Relaxed structures: Pm-3m NdCd(110) on Fd-3m LaNi2(110)

2 cells of NdCd(110) on 1 of LaNi2(110), with [1-10] along [1-10]; the film is strained by −4.8% and −4.8% in the plane and +5.3% along its normal. The learned potential PET-MAD placed the film on the substrate, for up to three pairs of terminations. DFT then relaxed up to 6 Å on each side of the interface, with the rest of the substrate held and the rest of the film rigid, and the same atoms of each slab alone.

The interface (10 Cd, 10 La, 10 Nd and 20 Ni atoms), relaxed in r2SCAN+rVV10:
50
Lattice="5.1454 0 0 0 7.2767 0 0 0 40.32" pbc="T T F"
La 2.582 3.309 7.3
La 0.01 5.798 7.286
Ni 1.291 0.91 7.824
Ni 3.865 0.904 7.828
Ni 0.009 2.845 8.745
Ni 2.581 6.25 8.742
Ni 1.29 4.546 9.936
Ni 3.863 4.55 9.936
La 2.586 1.86 10.17
La 0.014 7.232 10.169
Ni 0.005 2.772 11.36
Ni 2.578 6.324 11.362
Ni 1.286 0.91 12.643
Ni 3.859 0.91 12.643
La 2.573 3.638 12.643
La 0 5.458 12.643
Ni 5.144 2.728 13.902
Ni 2.572 6.357 13.903
La 2.556 1.841 15.208
Ni 3.858 4.545 15.243
La 0.007 7.214 15.236
Ni 1.288 4.547 15.254
Ni 5.125 2.777 16.415
Ni 2.596 6.319 16.428
Ni 3.866 0.919 17.625
Ni 1.294 0.92 17.731
La 2.526 3.511 17.985
La 0.076 5.615 18.078
Ni 5.093 2.665 18.831
Ni 2.647 6.454 18.847
Nd 3.791 0.987 20.558
Cd 1.197 2.795 21.165
Nd 3.782 4.632 21.19
Cd 1.254 6.474 21.169
Nd 1.162 0.995 23.816
Cd 3.743 2.721 23.787
Cd 3.723 6.542 23.787
Nd 1.165 4.633 23.947
Nd 3.746 0.991 26.672
Cd 1.173 2.81 26.672
Nd 3.746 4.629 26.672
Cd 1.173 6.449 26.672
Nd 1.162 0.991 29.409
Nd 1.162 4.63 29.409
Cd 3.734 2.813 30.067
Cd 3.734 6.452 30.067
Cd 1.165 2.812 32.163
Cd 1.165 6.45 32.163
Nd 3.738 0.995 32.835
Nd 3.738 4.633 32.835

The strained slab of Pm-3m NdCd(110) alone (10 Cd and 10 Nd atoms), relaxed in r2SCAN+rVV10:
20
Lattice="5.1454 0 0 0 7.2767 0 0 0 25.6" pbc="T T F"
Nd 3.784 0.99 6.821
Nd 3.784 4.628 6.839
Cd 1.211 2.8 7.406
Cd 1.211 6.456 7.407
Cd 3.782 2.803 9.536
Cd 3.782 6.452 9.537
Nd 1.209 0.989 10.083
Nd 1.209 4.627 10.081
Nd 3.784 0.99 12.792
Cd 1.212 2.809 12.792
Nd 3.784 4.628 12.792
Cd 1.212 6.447 12.792
Nd 1.201 0.99 15.529
Nd 1.201 4.628 15.529
Cd 3.773 2.812 16.187
Cd 3.773 6.45 16.187
Cd 1.203 2.811 18.284
Cd 1.203 6.449 18.284
Nd 3.777 0.993 18.955
Nd 3.777 4.632 18.955

The interface (10 Cd, 10 La, 10 Nd and 20 Ni atoms), relaxed in r2SCAN+rVV10:
50
Lattice="5.1454 0 0 0 7.2767 0 0 0 40.32" pbc="T T F"
Ni 0.003 2.764 7.119
Ni 2.58 6.356 7.124
La 2.574 2.178 7.164
La 0.003 6.934 7.171
Ni 1.288 4.556 8.166
Ni 3.858 4.553 8.164
Ni 0 2.61 9.386
Ni 2.571 6.485 9.392
Ni 1.283 0.911 10.546
Ni 3.858 0.909 10.548
La 2.577 3.519 10.468
La 0.003 5.572 10.47
Ni 0 2.729 11.838
Ni 2.573 6.367 11.838
La 0 0 13.124
La 2.573 1.819 13.124
Ni 1.286 4.548 13.124
Ni 3.859 4.548 13.124
Ni 0.003 2.689 14.427
Ni 2.576 6.356 14.413
La 0.007 5.451 15.593
La 2.579 3.535 15.722
Ni 1.297 0.874 15.768
Ni 3.86 0.875 15.768
Ni 0.007 2.622 16.987
Ni 2.58 6.38 16.99
Ni 1.305 4.476 18.077
Ni 3.859 4.477 18.076
La 0.008 7.037 18.298
La 2.583 1.825 18.517
Cd 0.009 3.341 20.185
Nd 2.581 5.471 20.533
Cd 0.008 0.253 21.331
Nd 2.581 2.015 21.749
Nd 0.013 5.167 23.395
Cd 2.586 6.954 24.121
Nd 0.014 1.669 24.257
Cd 2.586 3.726 24.372
Nd 2.583 1.777 26.918
Cd 0.011 3.596 26.918
Nd 2.583 5.415 26.918
Cd 0.011 7.234 26.918
Nd 0 1.777 29.656
Nd 0 5.415 29.656
Cd 2.572 3.599 30.313
Cd 2.572 7.237 30.313
Cd 0.002 3.597 32.41
Cd 0.002 7.236 32.41
Nd 2.576 1.78 33.081
Nd 2.576 5.418 33.081
